Relaxed structures: Fm-3m Au(110) on Cmm2 V2MoO8(010)

5 cells of Au(110) on 4 of V2MoO8(010), with [001] along [001]; the film is strained by +0.5% and −2.7% in the plane and +1.9% along its normal. The learned potential PET-MAD placed the film on the substrate, for up to three pairs of terminations. DFT then relaxed up to 6 Å on each side of the interface, with the rest of the substrate held and the rest of the film rigid, and the same atoms of each slab alone.

The strained slab of Fm-3m Au(110) alone (Au40), relaxed in r2SCAN+rVV10:
40
Lattice="0 3.9991 0 -14.6168 0 0 0 0 24" pbc="T T F"
Au -13.197 2.174 6.905
Au -10.274 2.174 6.905
Au -7.351 2.174 6.905
Au -4.427 2.174 6.905
Au -1.504 2.174 6.905
Au -11.736 0.174 8.231
Au -8.813 0.174 8.231
Au -5.889 0.174 8.231
Au -2.966 0.174 8.231
Au -0.043 0.174 8.231
Au -13.2 2.174 9.793
Au -10.276 2.174 9.793
Au -7.353 2.174 9.793
Au -4.43 2.174 9.793
Au -1.506 2.174 9.793
Au -11.739 0.175 11.229
Au -8.815 0.175 11.229
Au -5.892 0.175 11.229
Au -2.969 0.175 11.229
Au -0.045 0.175 11.229
Au -13.201 2.174 12.753
Au -10.278 2.174 12.753
Au -7.354 2.174 12.753
Au -4.431 2.174 12.753
Au -1.508 2.174 12.753
Au -11.737 0.173 14.209
Au -8.813 0.173 14.209
Au -5.89 0.173 14.209
Au -2.967 0.173 14.209
Au -0.043 0.173 14.209
Au -13.199 2.171 15.789
Au -10.275 2.171 15.789
Au -7.352 2.171 15.789
Au -4.428 2.171 15.789
Au -1.505 2.171 15.789
Au -11.735 0.172 17.109
Au -8.812 0.172 17.109
Au -5.888 0.172 17.109
Au -2.965 0.172 17.109
Au -0.042 0.172 17.109
